Relaxed structures: P-3m1 BaMg2As2(0001) on F-43m SiC(110)

4 cells of BaMg2As2(0001) on 5 of SiC(110), with [11-20] along [001]; the film is strained by −0.6% and −2.6% in the plane and +1.1% along its normal. The learned potential PET-MAD placed the film on the substrate, for up to three pairs of terminations. DFT then relaxed up to 6 Å on each side of the interface, with the rest of the substrate held and the rest of the film rigid, and the same atoms of each slab alone.

The interface (24 As, 12 Ba, 60 C, 24 Mg and 60 Si atoms), relaxed in r2SCAN+rVV10:
180
Lattice="0 4.3503 0 -15.3808 0 0 0 0 53.76" pbc="T T F"
C -12.307 1.129 6.825
C -9.231 1.129 6.825
C -6.155 1.129 6.825
C -3.079 1.129 6.825
C -0.002 1.129 6.825
Si -13.846 1.952 7.063
Si -10.77 1.952 7.063
Si -7.694 1.952 7.063
Si -4.618 1.952 7.063
Si -1.542 1.952 7.063
Si -12.306 0.003 8.294
Si -9.23 0.003 8.294
Si -6.154 0.003 8.294
Si -3.077 0.003 8.294
Si -0.001 0.003 8.294
C -13.845 3.291 8.332
C -10.768 3.291 8.332
C -7.692 3.291 8.332
C -4.616 3.291 8.332
C -1.54 3.291 8.332
C -12.306 1.085 9.876
C -9.23 1.085 9.876
C -6.154 1.085 9.876
C -3.078 1.085 9.876
C -0.002 1.085 9.876
Si -13.844 2.173 9.903
Si -10.768 2.173 9.903
Si -7.692 2.173 9.903
Si -4.616 2.173 9.903
Si -1.539 2.173 9.903
Si -12.306 0.003 11.417
Si -9.229 0.003 11.417
Si -6.153 0.003 11.417
Si -3.077 0.003 11.417
Si -0.001 0.003 11.417
C -13.844 3.267 11.421
C -10.768 3.267 11.421
C -7.692 3.267 11.421
C -4.616 3.267 11.421
C -1.54 3.267 11.421
C -12.305 1.088 12.956
C -9.229 1.088 12.956
C -6.152 1.088 12.956
C -3.076 1.088 12.956
C 0 1.088 12.956
Si -13.843 2.175 12.956
Si -10.767 2.175 12.956
Si -7.69 2.175 12.956
Si -4.614 2.175 12.956
Si -1.538 2.175 12.956
Si -12.305 0 14.494
Si -9.229 0 14.494
Si -6.152 0 14.494
Si -3.076 0 14.494
Si 0 0 14.494
C -13.843 3.263 14.494
C -10.767 3.263 14.494
C -7.69 3.263 14.494
C -4.614 3.263 14.494
C -1.538 3.263 14.494
C -12.305 1.088 16.032
C -9.229 1.088 16.032
C -6.152 1.088 16.032
C -3.076 1.088 16.032
C 0 1.088 16.032
Si -13.843 2.175 16.032
Si -10.767 2.175 16.032
Si -7.69 2.175 16.032
Si -4.614 2.175 16.032
Si -1.538 2.175 16.032
Si -12.305 0 17.57
Si -9.229 0 17.57
Si -6.152 0 17.57
Si -3.076 0 17.57
Si 0 0 17.57
C -13.843 3.263 17.57
C -10.767 3.263 17.57
C -7.69 3.263 17.57
C -4.614 3.263 17.57
C -1.538 3.263 17.57
C -15.373 1.089 19.111
C -12.302 1.085 19.133
C -9.23 1.084 19.134
C -6.159 1.086 19.114
C -3.076 1.101 19.081
Si -13.833 2.179 19.119
Si -10.765 2.182 19.132
Si -7.698 2.179 19.119
Si -4.63 2.171 19.089
Si -1.524 2.172 19.085
C -4.622 3.26 20.603
C -1.53 3.264 20.595
Si -15.371 4.346 20.649
Si -3.079 4.325 20.56
Si -12.305 0.002 20.698
C -13.844 3.257 20.658
C -10.767 3.257 20.68
C -7.687 3.254 20.657
Si -9.226 4.349 20.7
Si -6.158 4.346 20.658
C -3.074 1.131 22.08
Si -4.623 2.178 22.145
Si -1.53 2.17 22.121
C -6.123 1.085 22.222
C -0.025 1.09 22.213
Si -13.869 2.191 22.229
Si -7.654 2.18 22.226
C -12.327 1.108 22.273
C -9.209 1.106 22.282
Si -10.77 2.178 22.257
Si -3.068 4.163 23.305
C -4.529 3.248 23.64
C -1.617 3.213 23.624
C -13.927 3.311 23.708
C -10.778 3.304 23.71
C -7.6 3.291 23.692
Si -6.035 4.27 23.741
Si -0.125 4.251 23.702
Si -9.185 4.226 23.758
Si -12.35 4.272 23.772
Mg -3.094 2.244 25.079
Mg -14.4 2.154 25.387
Mg -7.438 2.227 25.503
Mg -10.813 2.608 25.672
As -0.946 0.63 26.093
As -5.274 0.909 26.124
As -12.481 0.659 26.221
As -8.938 0.173 26.302
Ba -3.012 1.269 28.46
Ba -14.524 3.544 28.478
Ba -6.783 3.553 28.517
Ba -10.664 1.298 28.734
As -8.081 1.329 30.683
As -0.391 1.329 30.683
As -11.926 3.504 30.683
As -4.236 3.504 30.683
Mg -13.22 1.328 31.487
Mg -5.53 1.328 31.487
Mg -9.375 3.503 31.487
Mg -1.684 3.503 31.487
Mg -8.074 1.327 33.392
Mg -0.384 1.327 33.392
Mg -11.919 3.503 33.392
Mg -4.229 3.503 33.392
As -13.211 1.328 34.197
As -5.521 1.328 34.197
As -9.366 3.503 34.197
As -1.676 3.503 34.197
Ba -10.646 1.328 36.346
Ba -2.956 1.328 36.346
Ba -14.492 3.504 36.346
Ba -6.801 3.504 36.346
As -8.081 1.329 38.494
As -0.391 1.329 38.494
As -11.926 3.504 38.494
As -4.236 3.504 38.494
Mg -13.22 1.328 39.298
Mg -5.53 1.328 39.298
Mg -9.375 3.503 39.298
Mg -1.684 3.503 39.298
Mg -8.074 1.327 41.203
Mg -0.384 1.327 41.203
Mg -11.919 3.503 41.203
Mg -4.229 3.503 41.203
As -13.211 1.328 42.008
As -5.521 1.328 42.008
As -9.366 3.503 42.008
As -1.676 3.503 42.008
Ba -10.654 1.332 44.142
Ba -2.963 1.332 44.142
Ba -14.499 3.507 44.142
Ba -6.808 3.507 44.142
As -8.097 1.326 46.359
As -0.406 1.326 46.359
As -11.942 3.501 46.359
As -4.252 3.501 46.359
Mg -13.238 1.326 46.971
Mg -5.548 1.326 46.971
Mg -9.393 3.502 46.971
Mg -1.702 3.502 46.971

The strained slab of P-3m1 BaMg2As2(0001) alone (24 As, 12 Ba and 24 Mg atoms), relaxed in r2SCAN+rVV10:
60
Lattice="0 4.3503 0 -15.3808 0 0 0 0 34.56" pbc="T T F"
Mg -8.067 1.253 6.659
Mg -0.375 1.252 6.656
Mg -11.912 3.427 6.657
Mg -4.222 3.431 6.657
As -13.206 1.25 7.27
As -5.516 1.253 7.272
As -9.362 3.425 7.269
As -1.671 3.426 7.27
Ba -10.644 1.254 9.483
Ba -2.953 1.254 9.482
Ba -14.489 3.428 9.484
Ba -6.799 3.427 9.484
As -8.09 1.254 11.617
As -0.4 1.254 11.617
As -11.935 3.429 11.617
As -4.245 3.429 11.617
Mg -13.229 1.253 12.421
Mg -5.539 1.253 12.421
Mg -9.384 3.429 12.421
Mg -1.694 3.429 12.421
Mg -8.083 1.253 14.326
Mg -0.393 1.253 14.326
Mg -11.929 3.428 14.326
Mg -4.238 3.428 14.326
As -13.221 1.254 15.131
As -5.53 1.254 15.131
As -9.375 3.429 15.131
As -1.685 3.429 15.131
Ba -10.655 1.254 17.279
Ba -2.965 1.254 17.279
Ba -14.501 3.429 17.279
Ba -6.81 3.429 17.279
As -8.09 1.254 19.427
As -0.4 1.254 19.427
As -11.935 3.429 19.427
As -4.245 3.429 19.427
Mg -13.229 1.253 20.231
Mg -5.539 1.253 20.231
Mg -9.384 3.429 20.231
Mg -1.694 3.429 20.231
Mg -8.083 1.253 22.136
Mg -0.393 1.253 22.136
Mg -11.929 3.428 22.136
Mg -4.238 3.428 22.136
As -13.221 1.254 22.941
As -5.53 1.254 22.941
As -9.375 3.429 22.941
As -1.685 3.429 22.941
Ba -10.663 1.257 25.076
Ba -2.972 1.257 25.076
Ba -14.508 3.433 25.076
Ba -6.817 3.433 25.076
As -8.106 1.252 27.293
As -0.415 1.252 27.293
As -11.951 3.427 27.293
As -4.261 3.427 27.293
Mg -13.247 1.252 27.904
Mg -5.557 1.252 27.904
Mg -9.402 3.427 27.904
Mg -1.711 3.427 27.904
